Relaxed structures from a DFT study of N on O's site in HfZrO4 (P21)

They can include metastable forms and reference structures, such as a clean host or a free molecule. Learned potentials proposed many of the starting structures, and made any amorphous part.

A periodic cell (Hf32NO127Zr32, charge +2, atomic moments summing to 0.7 μB), relaxed in r2SCAN:
192
Lattice="10.1016 -10.1551 -0.0009 -10.1016 -10.1551 0.0009 -10.097 0 -10.5312" pbc="T T T"
Hf -19.103 -10.222 -10.485
Hf -13.971 -15.258 -10.382
Hf -8.926 -15.232 -10.354
Hf -13.94 -10.17 -10.378
Hf -3.873 -10.154 -10.364
Hf -8.927 -10.148 -10.359
Hf -8.929 -5.073 -10.366
Hf -13.983 -5.082 -10.348
O -12.894 -11.96 -9.83
O -2.853 -11.952 -9.825
O -7.887 -11.942 -9.829
O -12.951 -6.888 -9.817
O -7.89 -6.857 -9.831
O -2.854 -6.904 -9.846
O -7.899 -17.037 -9.745
O -7.807 -1.628 -9.741
O -10.068 -19.036 -9.298
O -5.246 -13.959 -9.326
O -10.286 -13.947 -9.323
O -15.364 -8.932 -9.32
O -10.305 -8.874 -9.328
O -5.233 -8.89 -9.339
O -10.278 -3.791 -9.331
O -5.229 -3.839 -9.346
O -15.214 -11.518 -9.158
O -10.347 -16.473 -9.136
O -5.23 -16.515 -9.104
O -10.261 -11.407 -9.124
O -5.22 -11.418 -9.121
O -0.165 -11.412 -9.146
O -5.228 -6.358 -9.13
O -10.276 -6.332 -9.131
O -12.986 -14.567 -8.623
O -7.956 -14.53 -8.593
O -2.884 -14.518 -8.608
O -13.027 -9.478 -8.584
O -7.932 -9.43 -8.624
O -2.84 -9.419 -8.625
O -7.923 -4.326 -8.632
Zr -13.874 -12.777 -8.06
Zr -8.91 -12.67 -8.057
Zr -3.867 -12.679 -8.056
Zr -13.954 -7.613 -8.055
Zr -8.913 -7.604 -8.062
Zr -3.863 -7.602 -8.063
Zr -8.901 -2.526 -8.055
Zr -8.988 -17.599 -7.962
Zr -16.056 -10.329 -7.777
Zr -11.285 -15.19 -7.708
Zr -6.23 -15.193 -7.728
Zr -11.27 -10.14 -7.732
Zr -6.232 -10.141 -7.731
Zr -1.181 -10.142 -7.722
Zr -11.275 -5.065 -7.739
Zr -6.229 -5.071 -7.741
N -7.764 -19.411 -7.647
O -12.219 -12 -7.192
O -7.201 -11.978 -7.183
O -2.147 -11.972 -7.192
O -12.259 -6.905 -7.187
O -7.216 -6.896 -7.183
O -2.162 -6.889 -7.171
O -7.149 -1.862 -7.19
O -7.224 -16.971 -7.114
O -9.911 -13.938 -6.653
O -4.858 -13.947 -6.658
O -9.92 -8.872 -6.67
O -4.87 -8.879 -6.671
O -9.916 -3.795 -6.674
O -4.873 -3.817 -6.67
O -15.003 -8.881 -6.632
O 0.109 -8.835 -6.616
O -4.83 -16.476 -6.46
O -9.897 -11.4 -6.455
O -4.852 -11.411 -6.456
O 0.207 -11.412 -6.478
O -9.91 -6.333 -6.462
O -4.858 -6.342 -6.461
O -9.936 -16.45 -6.441
O -14.892 -11.454 -6.441
O 2.651 -9.39 -6.293
O -7.241 -14.461 -5.954
O -2.193 -14.482 -5.97
O -12.308 -9.406 -5.966
O -7.255 -9.405 -5.961
O -2.221 -9.417 -5.95
O -7.259 -4.337 -5.963
O -2.225 -4.303 -5.974
Hf -6.162 -17.659 -5.408
Hf -11.263 -12.676 -5.421
Hf -6.219 -12.675 -5.427
Hf -1.189 -12.704 -5.443
Hf -11.272 -7.607 -5.435
Hf -6.227 -7.608 -5.432
Hf -1.219 -7.602 -5.412
Hf -6.24 -2.562 -5.42
Hf -8.911 -15.204 -5.083
Hf -3.858 -15.199 -5.087
Hf -13.964 -10.139 -5.069
Hf -8.923 -10.143 -5.087
Hf -3.894 -10.146 -5.082
Hf -8.933 -5.077 -5.091
Hf -3.892 -5.074 -5.088
Hf 1.029 -10.175 -5.024
O -2.851 -17.022 -4.557
O -2.861 -11.963 -4.567
O 2.196 -11.912 -4.574
O 2.213 -6.858 -4.563
O -7.895 -11.944 -4.549
O -7.903 -6.875 -4.549
O -2.876 -6.868 -4.544
O -2.829 -1.765 -4.545
O -0.193 -13.95 -4.066
O -5.242 -13.946 -4.058
O -10.304 -8.881 -4.071
O -5.262 -8.872 -4.053
O 4.816 -8.869 -4.091
O -5.248 -3.804 -4.059
O -0.194 -3.803 -4.066
O -0.252 -8.876 -4.017
O -5.238 -16.479 -3.877
O -0.184 -16.495 -3.855
O -10.278 -11.421 -3.857
O -0.202 -11.412 -3.868
O 4.869 -11.414 -3.866
O -0.174 -6.342 -3.86
O -5.245 -11.408 -3.835
O -5.247 -6.338 -3.848
O 2.192 -9.412 -3.474
O -2.918 -19.582 -3.33
O -7.94 -14.511 -3.341
O -2.889 -14.524 -3.337
O 2.165 -14.511 -3.344
O -2.921 -9.453 -3.318
O -7.949 -9.448 -3.305
O -2.893 -4.362 -3.345
Zr -3.864 -17.743 -2.79
Zr -8.919 -12.692 -2.807
Zr -3.865 -12.677 -2.793
Zr 1.19 -12.696 -2.793
Zr -8.921 -7.603 -2.793
Zr -3.89 -7.605 -2.778
Zr 1.186 -7.594 -2.798
Zr -3.877 -2.532 -2.797
Zr -6.239 -15.21 -2.46
Zr -1.182 -15.228 -2.458
Zr -11.317 -10.154 -2.494
Zr 3.866 -10.143 -2.475
Zr -6.238 -5.071 -2.45
Zr -1.192 -5.073 -2.471
Zr -6.239 -10.141 -2.444
Zr -1.21 -10.132 -2.436
O -2.154 -17.074 -1.9
O -2.161 -11.974 -1.916
O 2.892 -11.98 -1.93
O -7.25 -11.947 -1.866
O -7.223 -6.906 -1.881
O -2.163 -6.911 -1.916
O 2.889 -6.89 -1.922
O -2.174 -1.834 -1.917
O -4.876 -13.957 -1.405
O 0.191 -13.974 -1.403
O -9.946 -8.906 -1.43
O -4.894 -8.885 -1.378
O 0.192 -8.88 -1.401
O 5.237 -8.882 -1.416
O -4.873 -3.805 -1.395
O 0.169 -3.809 -1.407
O -4.865 -16.498 -1.212
O 0.2 -16.518 -1.183
O -9.936 -11.449 -1.223
O -4.864 -11.425 -1.189
O 0.203 -11.421 -1.208
O 5.239 -11.412 -1.201
O -4.862 -6.343 -1.182
O 0.197 -6.34 -1.203
O -2.199 -14.492 -0.701
O 2.842 -14.488 -0.687
O -2.194 -9.4 -0.686
O 2.833 -9.401 -0.742
O 7.932 -9.438 -0.676
O -2.209 -4.349 -0.692
O 2.831 -4.298 -0.709
O -7.292 -9.385 -0.579
Hf -1.163 -17.788 -0.155
Hf -6.214 -12.706 -0.165
Hf -1.148 -12.697 -0.175
Hf 3.879 -12.686 -0.166
Hf -1.164 -7.596 -0.167
Hf 3.873 -7.621 -0.169
Hf -1.213 -2.566 -0.166
Hf -6.239 -7.601 -0.135

A periodic cell (Hf32NO127Zr32, charge +5), relaxed in r2SCAN:
192
Lattice="10.1016 -10.1551 -0.0009 -10.1016 -10.1551 0.0009 -10.097 0 -10.5312" pbc="T T T"
Hf -13.94 -15.28 -10.369
Hf -8.928 -15.219 -10.364
Hf -8.917 -10.156 -10.361
Hf -3.853 -10.154 -10.36
Hf -13.932 -10.134 -10.379
Hf -13.998 -5.05 -10.379
Hf -8.908 -5.116 -10.39
O -7.912 -17.06 -9.767
O -12.981 -11.957 -9.842
O -2.834 -11.963 -9.82
O -7.89 -11.947 -9.827
O -12.914 -6.857 -9.815
O -2.838 -6.884 -9.828
O -7.86 -6.845 -9.824
O -7.807 -1.69 -9.736
O -5.226 -3.826 -9.353
O -10.017 -19.02 -9.297
O -10.296 -13.947 -9.333
O -5.252 -13.931 -9.329
O -10.297 -8.885 -9.33
O -5.204 -8.882 -9.322
O -10.378 -3.846 -9.332
O -5.236 -16.465 -9.157
O -0.103 -11.425 -9.212
O -15.378 -8.838 -9.24
O -10.323 -16.474 -9.123
O -15.347 -11.441 -9.143
O -10.287 -11.418 -9.133
O -5.203 -11.405 -9.12
O -10.255 -6.354 -9.131
O -5.211 -6.349 -9.118
N -17.361 -11.211 -8.748
O -7.961 -4.297 -8.655
O -7.971 -14.553 -8.593
O -2.94 -14.571 -8.596
O -12.995 -14.538 -8.607
O -13.059 -9.471 -8.576
O -7.915 -9.426 -8.623
O -2.8 -9.411 -8.63
Zr -13.898 -12.755 -8.063
Zr -8.909 -12.676 -8.063
Zr -3.868 -12.683 -8.054
Zr -8.907 -7.618 -8.051
Zr -13.935 -7.516 -8.108
Zr -8.979 -17.588 -7.986
Zr -3.851 -7.605 -8.048
Zr -9.237 -2.766 -8.026
Zr -6.241 -5.078 -7.75
Zr -11.284 -15.188 -7.714
Zr -6.231 -15.191 -7.737
Zr -1.161 -10.168 -7.732
Zr -11.27 -10.138 -7.727
Zr -6.22 -10.145 -7.732
Zr -11.382 -5.183 -7.734
Zr -15.919 -9.975 -7.572
O -7.334 -1.699 -7.63
O -7.176 -17.09 -7.199
O -12.257 -11.994 -7.187
O -7.195 -11.975 -7.18
O -2.081 -12.016 -7.225
O -12.245 -6.974 -7.162
O -2.142 -6.894 -7.171
O -7.224 -6.848 -7.157
O -9.916 -13.949 -6.655
O -4.874 -13.938 -6.669
O -9.898 -8.892 -6.671
O -4.842 -8.871 -6.655
O 0.248 -8.893 -6.705
O -4.906 -3.782 -6.673
O -10.034 -3.909 -6.65
O -9.902 -16.473 -6.464
O -4.859 -16.46 -6.485
O 0.251 -11.482 -6.494
O -9.888 -11.418 -6.473
O -4.821 -11.41 -6.463
O -14.755 -8.776 -6.523
O -4.86 -6.322 -6.465
O -15.006 -11.41 -6.447
O -9.908 -6.374 -6.443
O 2.874 -9.419 -6.223
O -7.339 -4.175 -6.052
O -7.245 -14.486 -5.967
O -2.238 -14.49 -5.973
O -7.236 -9.39 -5.957
O -2.156 -9.442 -5.976
O -2.214 -4.312 -5.975
O -12.228 -9.485 -5.911
Hf -6.192 -17.714 -5.406
Hf -11.25 -12.68 -5.431
Hf -6.203 -12.685 -5.442
Hf -1.193 -12.709 -5.412
Hf -11.256 -7.641 -5.399
Hf -6.198 -7.612 -5.425
Hf -1.175 -7.63 -5.426
Hf -6.135 -2.622 -5.302
Hf -8.917 -15.205 -5.088
Hf -3.88 -15.223 -5.094
Hf -8.902 -10.159 -5.104
Hf 1.2 -10.155 -5.12
Hf -3.874 -10.128 -5.095
Hf -8.919 -5.096 -5.09
Hf -3.832 -5.122 -5.083
Hf -13.9 -10.159 -5.005
O 2.273 -11.912 -4.681
O -2.84 -11.938 -4.583
O -2.841 -6.902 -4.558
O 2.217 -6.863 -4.585
O -2.842 -17.037 -4.55
O -7.872 -11.945 -4.532
O -7.865 -6.84 -4.539
O -2.83 -1.801 -4.543
O -5.237 -13.956 -4.064
O -0.169 -13.962 -4.078
O -10.257 -8.885 -4.062
O -0.171 -8.893 -4.088
O 4.844 -8.894 -4.054
O -0.188 -3.8 -4.058
O -5.239 -8.88 -4.042
O -5.218 -3.844 -4.044
O -5.236 -16.503 -3.881
O -0.168 -16.497 -3.852
O -10.267 -11.428 -3.879
O -5.227 -11.407 -3.858
O -0.131 -11.415 -3.901
O -0.169 -6.352 -3.876
O 4.915 -11.451 -3.829
O -5.213 -6.357 -3.844
O -2.871 -14.516 -3.352
O 2.205 -14.494 -3.383
O 2.212 -9.434 -3.443
O -2.89 -19.577 -3.312
O -7.939 -14.525 -3.348
O -2.882 -9.453 -3.336
O -7.925 -9.445 -3.29
O -2.878 -4.392 -3.339
Zr -3.873 -17.738 -2.789
Zr -8.905 -12.704 -2.824
Zr -3.814 -12.673 -2.844
Zr 1.201 -12.686 -2.811
Zr -8.896 -7.58 -2.821
Zr -3.862 -7.622 -2.77
Zr 1.195 -7.624 -2.82
Zr -3.844 -2.561 -2.759
Zr -6.248 -15.258 -2.497
Zr -1.175 -15.221 -2.46
Zr -11.296 -10.159 -2.526
Zr -6.215 -10.158 -2.463
Zr -1.155 -10.155 -2.488
Zr 3.891 -10.144 -2.46
Zr -1.167 -5.087 -2.471
Zr -6.235 -5.094 -2.444
O 2.905 -11.987 -1.954
O -2.154 -17.067 -1.888
O -2.116 -11.993 -1.945
O -7.211 -6.913 -1.877
O -2.147 -6.914 -1.915
O 2.902 -6.917 -1.932
O -2.153 -1.818 -1.93
O -7.234 -11.954 -1.815
O -9.941 -8.871 -1.454
O -4.832 -13.979 -1.436
O 0.198 -13.954 -1.414
O 0.194 -8.889 -1.42
O 5.275 -8.888 -1.391
O -4.882 -3.816 -1.397
O 0.194 -3.814 -1.389
O -9.905 -11.45 -1.265
O -4.907 -8.893 -1.348
O -4.857 -16.499 -1.209
O 0.205 -16.509 -1.185
O -4.787 -11.432 -1.239
O 0.217 -11.421 -1.212
O 5.261 -11.425 -1.185
O -4.844 -6.352 -1.193
O 0.214 -6.358 -1.214
O -2.188 -14.492 -0.695
O 2.848 -14.5 -0.694
O 7.992 -9.454 -0.661
O -2.193 -9.415 -0.699
O 2.857 -9.411 -0.727
O -2.221 -4.315 -0.719
O 2.862 -4.312 -0.727
O -7.286 -9.418 -0.52
Hf -6.035 -12.805 -0.316
Hf -1.184 -17.757 -0.169
Hf -1.156 -12.684 -0.181
Hf 3.875 -12.678 -0.17
Hf -1.142 -7.619 -0.182
Hf 3.893 -7.633 -0.163
Hf -1.223 -2.552 -0.214
Hf -9.086 -10.081 -0.079
Hf -6.238 -7.574 -0.143

A periodic cell (Hf32NO127Zr32, charge +4, atomic moments summing to 0.8 μB), relaxed in r2SCAN:
192
Lattice="10.1016 -10.1551 -0.0009 -10.1016 -10.1551 0.0009 -10.097 0 -10.5312" pbc="T T T"
Hf -13.979 -15.247 -10.391
Hf -8.932 -15.211 -10.386
Hf -13.949 -10.158 -10.381
Hf -8.934 -10.149 -10.36
Hf -3.884 -10.14 -10.368
Hf -13.973 -5.088 -10.366
Hf -8.94 -5.07 -10.374
O -2.889 -6.923 -9.875
O -7.893 -11.956 -9.829
O -12.904 -11.947 -9.834
O -2.844 -11.939 -9.831
O -12.978 -6.895 -9.821
O -7.896 -6.841 -9.831
O -7.951 -17.078 -9.712
O -7.789 -1.573 -9.718
O -5.23 -3.823 -9.354
O -10.106 -19.045 -9.332
O -10.273 -13.941 -9.322
O -5.251 -13.941 -9.322
O -15.406 -8.929 -9.298
O -10.312 -8.872 -9.335
O -5.242 -8.879 -9.326
O -10.284 -3.784 -9.335
O -10.447 -16.439 -9.218
O -0.156 -11.406 -9.153
O -5.275 -16.507 -9.094
O -15.22 -11.5 -9.146
O -10.264 -11.408 -9.131
O -5.222 -11.408 -9.138
O -10.291 -6.33 -9.14
O -5.234 -6.346 -9.128
O -12.99 -14.567 -8.633
O -7.96 -14.603 -8.581
O -2.9 -14.512 -8.619
O -13.049 -9.469 -8.581
O -7.939 -9.433 -8.623
O -2.849 -9.424 -8.63
O -7.913 -4.281 -8.647
Zr -9.226 -17.609 -8.14
Zr -13.869 -12.774 -8.071
Zr -8.91 -12.671 -8.063
Zr -3.855 -12.648 -8.073
Zr -13.97 -7.618 -8.053
Zr -8.918 -7.601 -8.066
Zr -3.867 -7.596 -8.071
Zr -8.919 -2.523 -8.054
Zr -6.151 -15.092 -7.787
Zr -16.036 -10.34 -7.758
Zr -6.233 -5.066 -7.751
Zr -11.303 -15.149 -7.695
Zr -1.211 -10.177 -7.721
Zr -11.269 -10.139 -7.744
Zr -6.233 -10.139 -7.735
Zr -11.287 -5.062 -7.746
N -7.475 -18.879 -7.289
O -7.211 -17.566 -7.168
O -12.209 -12.012 -7.202
O -7.181 -12.021 -7.202
O -2.15 -11.978 -7.189
O -12.303 -6.888 -7.178
O -7.224 -6.878 -7.18
O -2.12 -6.9 -7.202
O -7.209 -1.708 -7.154
O -4.831 -13.922 -6.671
O -9.924 -8.867 -6.679
O -4.864 -8.873 -6.672
O 0.164 -8.874 -6.68
O -9.929 -3.797 -6.683
O -4.889 -3.799 -6.677
O -9.905 -13.933 -6.643
O -14.98 -8.886 -6.582
O -9.883 -16.455 -6.517
O -4.972 -16.455 -6.462
O -14.881 -11.442 -6.476
O -9.887 -11.397 -6.475
O -4.856 -11.403 -6.459
O 0.186 -11.427 -6.465
O -9.925 -6.333 -6.474
O -4.852 -6.334 -6.469
O 2.761 -9.3 -6.059
O -7.218 -14.553 -6.007
O -2.196 -14.488 -5.971
O -12.29 -9.423 -5.97
O -7.251 -9.406 -5.972
O -2.202 -9.412 -5.955
O -7.282 -4.287 -5.987
O -2.227 -4.305 -5.982
Hf -11.252 -12.664 -5.426
Hf -6.214 -12.683 -5.431
Hf -1.197 -12.716 -5.432
Hf -11.278 -7.607 -5.438
Hf -6.224 -7.608 -5.441
Hf -1.212 -7.606 -5.43
Hf -6.241 -2.555 -5.415
Hf -6.084 -17.677 -5.23
Hf -8.913 -15.195 -5.094
Hf -3.851 -15.207 -5.088
Hf -13.933 -10.144 -5.062
Hf -8.921 -10.139 -5.102
Hf -3.896 -10.14 -5.086
Hf -8.934 -5.078 -5.104
Hf -3.898 -5.072 -5.089
Hf 1.02 -10.202 -5.018
O -2.889 -17.045 -4.578
O -7.896 -11.962 -4.572
O -2.864 -11.953 -4.571
O 2.194 -11.911 -4.561
O -7.899 -6.863 -4.553
O -2.857 -6.868 -4.562
O 2.243 -6.845 -4.612
O -2.83 -1.769 -4.556
O -5.244 -13.957 -4.073
O -0.188 -13.949 -4.065
O -10.3 -8.879 -4.085
O -5.263 -8.871 -4.055
O -5.259 -3.801 -4.064
O -0.203 -3.803 -4.07
O -0.244 -8.879 -4.043
O 4.858 -8.877 -4.017
O -0.199 -16.494 -3.872
O -10.272 -11.423 -3.877
O -0.205 -11.414 -3.86
O 4.863 -11.411 -3.886
O -5.238 -6.337 -3.853
O -0.155 -6.344 -3.901
O -5.199 -16.47 -3.815
O -5.251 -11.412 -3.845
O -7.934 -14.505 -3.37
O -2.884 -14.516 -3.355
O 2.188 -9.413 -3.449
O -2.902 -4.365 -3.351
O -2.899 -19.58 -3.335
O 2.162 -14.514 -3.347
O -7.949 -9.449 -3.318
O -2.924 -9.449 -3.323
Zr -8.918 -12.7 -2.823
Zr -3.866 -12.675 -2.801
Zr 1.193 -12.694 -2.792
Zr -8.927 -7.6 -2.811
Zr -3.888 -7.606 -2.784
Zr 1.181 -7.603 -2.802
Zr -3.883 -2.535 -2.803
Zr -3.851 -17.754 -2.748
Zr -1.169 -15.203 -2.472
Zr -11.31 -10.168 -2.516
Zr -6.242 -10.139 -2.455
Zr 3.86 -10.149 -2.454
Zr -6.24 -5.073 -2.456
Zr -1.19 -5.079 -2.491
Zr -6.248 -15.195 -2.445
Zr -1.217 -10.132 -2.438
O -2.146 -17.049 -1.926
O -2.164 -11.973 -1.918
O 2.895 -11.981 -1.925
O -7.266 -11.935 -1.863
O -7.236 -6.897 -1.871
O -2.164 -6.91 -1.925
O 2.886 -6.892 -1.938
O -2.176 -1.843 -1.93
O -9.957 -8.91 -1.451
O 0.197 -13.965 -1.398
O -4.88 -13.949 -1.409
O -4.905 -8.875 -1.369
O 0.184 -8.874 -1.409
O 5.234 -8.88 -1.391
O -4.876 -3.804 -1.394
O 0.165 -3.816 -1.42
O -4.876 -16.493 -1.2
O 0.208 -16.513 -1.208
O -9.942 -11.465 -1.243
O -4.874 -11.418 -1.187
O 0.199 -11.417 -1.21
O 5.243 -11.409 -1.211
O -4.87 -6.344 -1.182
O 0.195 -6.34 -1.218
O -2.198 -14.49 -0.71
O 2.845 -14.487 -0.682
O -2.202 -9.397 -0.688
O 2.832 -9.403 -0.731
O 7.913 -9.426 -0.706
O -2.21 -4.358 -0.703
O 2.819 -4.282 -0.719
O -7.308 -9.372 -0.595
Hf -1.217 -17.78 -0.23
Hf -6.222 -12.695 -0.167
Hf -1.156 -12.689 -0.176
Hf 3.875 -12.671 -0.181
Hf -6.253 -7.604 -0.153
Hf -1.171 -7.593 -0.173
Hf 3.865 -7.614 -0.16
Hf -1.221 -2.576 -0.183
Hf -9.01 -10.241 -0.001

A periodic cell (Hf16NO63Zr16, charge +1), relaxed in r2SCAN:
96
Lattice="-0.0046 0 10.5321 10.0993 0 5.2652 -0.0023 10.1551 5.266" pbc="T T T"
Zr 1.058 2.726 2.523
O 2.851 3.251 3.338
O 0.192 1.318 3.82
O 5.258 1.294 3.918
O 0.176 6.39 3.885
O 0.167 3.873 4.055
O 2.794 0.73 4.411
O 7.926 0.724 4.583
O 2.833 5.89 4.568
Hf 3.861 2.545 5.091
Hf 1.15 0.033 5.424
Hf 6.219 0.029 5.452
Hf 1.168 5.138 5.462
O 2.175 3.304 5.94
O 7.211 3.269 5.954
O 2.26 8.587 6.019
O 4.817 1.278 6.477
O 10.024 1.363 6.47
O 4.861 6.344 6.457
O 4.839 3.821 6.671
N 2.12 9.709 7.019
O 2.156 0.744 7.131
O 7.213 0.733 7.18
O 2.159 5.843 7.168
O 7.187 5.785 7.179
Zr 1.169 2.586 7.703
Zr 6.199 2.57 7.746
Zr 6.233 7.601 7.725
Zr 1.175 7.749 7.748
Zr 8.919 0.026 8.038
Zr 3.841 0.025 8.067
Zr 3.841 5.126 8.077
Zr 8.886 5.154 8.084
Zr 3.951 10.031 8.131
O 2.857 3.281 8.607
O 7.927 3.269 8.596
O 3.026 8.059 8.626
O 7.936 8.313 8.584
O 0.101 1.323 9.047
O 5.198 1.278 9.147
O 5.259 6.339 9.158
O 0.209 6.401 9.15
O 0.169 3.84 9.331
O 5.229 3.81 9.33
O 0.19 8.936 9.312
O 5.268 8.889 9.33
O 2.77 0.805 9.803
O 7.889 0.756 9.824
O 2.886 5.724 9.909
O 7.895 5.81 9.853
Hf 3.831 2.562 10.362
Hf 8.88 2.566 10.354
Hf 3.882 7.577 10.407
Hf 8.898 7.641 10.361
Hf 1.032 0.067 10.544
Hf 6.198 0.033 10.698
Hf 1.141 5.106 10.69
Hf 6.202 5.075 10.703
O 7.208 3.257 11.229
O 7.185 8.341 11.203
O 2.193 8.373 11.226
O 2.137 3.217 11.276
O 9.876 1.299 11.69
O 4.754 1.254 11.768
O 4.846 6.333 11.773
O 9.916 6.415 11.756
O 9.78 8.928 11.813
O 4.832 3.813 11.937
O 9.891 3.853 11.923
O 4.845 8.9 11.939
O 7.145 0.723 12.458
O 2.114 5.771 12.473
O 7.207 5.788 12.453
Zr 6.184 2.564 13.01
Zr 1.167 7.643 12.983
Zr 6.246 7.638 12.977
Zr 8.863 0.014 13.272
Zr 3.838 5.094 13.334
Zr 8.923 5.135 13.338
O 7.896 3.281 13.882
O 7.959 8.334 13.851
O 2.862 8.352 13.928
O 5.231 6.368 14.404
O 0.166 8.902 14.526
O 5.186 3.832 14.601
O 5.264 8.905 14.572
O 7.899 5.839 15.108
Hf 8.884 2.569 15.603
Hf 3.974 7.612 15.586
Hf 8.917 7.648 15.624
Hf 6.217 5.069 15.961
O 7.251 8.393 16.491
O 9.887 6.399 17.01
O 9.844 3.892 17.187
O 4.879 8.857 17.161
O 9.913 8.925 17.166

A periodic cell (Hf16NO63Zr16, charge +3), relaxed in r2SCAN:
96
Lattice="-0.0046 0 10.5321 10.0993 0 5.2652 -0.0023 10.1551 5.266" pbc="T T T"
Zr 1.065 2.713 2.54
O 2.854 3.27 3.336
O 0.206 1.293 3.837
O 0.169 6.35 3.841
O 5.329 1.291 3.903
O 0.167 3.851 4.053
O 2.823 0.78 4.4
O 2.821 5.908 4.535
O 8.02 0.683 4.607
Hf 3.88 2.554 5.081
Hf 1.186 0.022 5.419
Hf 6.276 0.021 5.427
Hf 1.171 5.126 5.421
O 2.221 3.343 5.969
O 7.215 3.251 5.954
O 2.32 8.688 5.963
O 4.84 1.255 6.43
O 4.86 6.321 6.415
O 9.938 1.357 6.53
O 4.858 3.79 6.665
O 7.204 5.79 7.137
O 2.18 5.902 7.135
O 2.184 0.735 7.217
O 7.181 0.696 7.199
Zr 6.201 2.534 7.747
Zr 1.169 2.589 7.688
Zr 6.243 7.588 7.688
Zr 1.13 7.625 7.792
Zr 3.847 5.069 8.026
Zr 8.882 5.125 8.039
Zr 8.892 0.027 8.089
Zr 4.038 10.113 8.127
O 7.93 3.255 8.586
O 7.914 8.32 8.563
O 2.867 8.365 8.571
O 2.854 3.216 8.668
O 0.154 1.309 9.054
O 5.065 1.266 9.14
O 5.198 6.343 9.078
O 0.177 6.367 9.113
O 0.177 3.83 9.31
O 5.238 3.816 9.32
O 0.194 8.919 9.33
O 5.259 8.886 9.304
O 7.86 0.78 9.812
O 2.826 5.819 9.799
O 7.865 5.83 9.797
Hf 3.859 7.593 10.326
Hf 8.872 7.581 10.318
O 2.789 0.591 10.352
Hf 3.888 2.622 10.424
Hf 8.888 2.569 10.358
Hf 0.771 0.036 10.561
Hf 6.197 0.023 10.691
Hf 1.157 5.078 10.676
Hf 6.194 5.099 10.669
O 7.219 3.295 11.22
O 7.241 8.348 11.201
O 2.24 8.406 11.227
O 2.152 3.229 11.284
O 9.909 1.29 11.685
O 4.839 6.363 11.703
O 9.911 6.391 11.716
O 4.828 1.308 11.785
O 4.828 3.842 11.905
O 9.899 3.845 11.9
O 4.893 8.886 11.889
O 9.901 8.917 11.903
O 7.177 0.738 12.443
O 2.14 5.781 12.423
O 7.199 5.78 12.419
Zr 6.213 2.591 12.984
Zr 1.184 7.616 12.968
Zr 6.274 7.616 12.962
Zr 3.909 10.083 13.212
Zr 3.837 5.111 13.315
Zr 8.9 5.099 13.311
O 7.973 8.322 13.844
O 7.918 3.26 13.878
O 2.886 8.346 13.882
O 5.235 6.358 14.363
O 0.125 8.839 14.517
O 5.288 8.894 14.541
O 5.199 3.826 14.572
O 7.892 5.827 15.076
Hf 8.885 2.592 15.605
Hf 3.99 7.597 15.554
Hf 8.915 7.631 15.626
Hf 6.227 5.053 15.936
O 7.27 8.415 16.473
N 2.57 10.053 16.909
O 9.909 6.374 16.969
O 9.865 3.871 17.176
O 4.908 8.862 17.154
O 9.941 8.906 17.165
Zr 8.866 10.149 18.495

A periodic cell (Hf16NO63Zr16, charge +3), relaxed in r2SCAN:
96
Lattice="-0.0046 0 10.5321 10.0993 0 5.2652 -0.0023 10.1551 5.266" pbc="T T T"
O 0.067 1.301 1.231
Zr 1.105 2.728 2.543
Zr 4.152 0.04 2.887
O 2.887 3.252 3.357
O 0.232 1.301 3.837
O 0.173 6.379 3.861
O 5.374 1.33 3.971
O 0.182 3.858 4.064
O 2.858 0.741 4.395
O 8.002 0.679 4.621
O 2.829 5.89 4.561
Hf 3.893 2.556 5.126
Hf 1.195 0.021 5.423
Hf 1.176 5.113 5.444
Hf 6.279 0.028 5.502
O 2.207 3.315 5.965
O 7.241 3.271 5.972
O 2.298 8.527 6.069
O 4.856 1.273 6.503
O 4.852 6.35 6.459
O 4.855 3.814 6.68
O 2.193 0.75 7.153
O 7.27 0.752 7.194
O 2.12 5.843 7.174
O 7.197 5.802 7.176
N 2.274 9.262 7.341
Zr 1.179 2.581 7.711
Zr 0.949 7.56 7.726
Zr 6.249 7.598 7.713
Zr 6.224 2.575 7.76
Zr 3.871 0.025 8.085
Zr 8.954 0.02 8.072
Zr 3.834 5.113 8.055
Zr 8.891 5.134 8.07
O 2.895 8.382 8.309
O 2.854 3.302 8.648
O 7.942 3.271 8.619
O 7.924 8.34 8.58
O 0.161 1.273 9.069
O 0.125 6.326 9.145
O 5.199 6.382 9.129
O 5.207 1.29 9.178
O 5.229 3.84 9.326
O 0.204 8.896 9.322
O 0.18 3.798 9.351
O 5.231 8.911 9.358
O 7.921 0.747 9.829
O 7.869 5.837 9.817
O 2.81 5.916 9.81
O 2.798 0.781 9.943
Hf 8.873 7.633 10.32
Hf 3.851 2.588 10.379
Hf 8.911 2.555 10.366
Hf 1.034 0.025 10.496
Hf 3.936 7.583 10.454
Hf 6.23 0.036 10.698
Hf 1.164 5.087 10.687
Hf 6.217 5.081 10.692
O 7.241 3.283 11.242
O 7.196 8.326 11.217
O 2.244 8.392 11.186
O 2.184 3.283 11.299
O 9.907 1.282 11.704
O 4.848 6.365 11.749
O 9.846 6.363 11.725
O 4.784 1.307 11.815
O 9.832 8.908 11.803
O 4.849 3.843 11.926
O 9.908 3.824 11.931
O 4.873 8.899 11.982
O 2.153 5.793 12.444
O 7.152 0.741 12.47
O 7.173 5.753 12.467
Zr 6.221 2.617 13
Zr 1.188 7.622 12.972
Zr 6.277 7.629 13.014
Zr 8.877 0.016 13.255
Zr 8.864 5.049 13.347
Zr 3.845 5.089 13.344
O 8 8.327 13.84
O 7.935 3.226 13.918
O 2.847 8.386 13.96
O 5.221 6.369 14.396
O 0.173 8.883 14.517
O 5.209 3.838 14.6
O 5.288 8.904 14.586
O 7.863 5.838 15.097
Hf 8.917 2.536 15.647
Hf 3.991 7.611 15.585
Hf 8.913 7.628 15.643
Hf 6.221 5.062 15.972
O 7.268 8.403 16.491
O 9.91 6.37 16.991
O 9.867 3.85 17.207
O 4.916 8.899 17.182
O 9.948 8.905 17.172
